Relaxed structures from a DFT study of a free-standing 0.71 nm thick (100) film of CoSi2 (Fm-3m); 5 atomic layers, both faces Si-terminated

They can include metastable forms, forms that only their symmetry keeps from distorting, and reference structures, such as a clean host or a free molecule. Many lattices were held, and may come from another functional.

A film (2 Co and 6 Si atoms), relaxed in PBEsol:
8
Lattice="3.757 0 0 0 3.757 0 0 0 20.3" pbc="T T F"
Si 1.878 0 7.51
Si 0 1.878 7.51
Co 1.878 1.878 8.827
Si 1.878 0 10.15
Si 0 1.878 10.15
Co 0 0 11.473
Si 1.878 0 12.79
Si 0 1.878 12.79

A film (2 Co and 6 Si atoms), relaxed in r2SCAN:
8
Lattice="3.757 0 0 0 3.757 0 0 0 20.3" pbc="T T F"
Si 1.878 0 7.516
Si 0 1.878 7.516
Co 1.878 1.878 8.836
Si 1.878 0 10.15
Si 0 1.878 10.15
Co 0 0 11.464
Si 1.878 0 12.784
Si 0 1.878 12.784
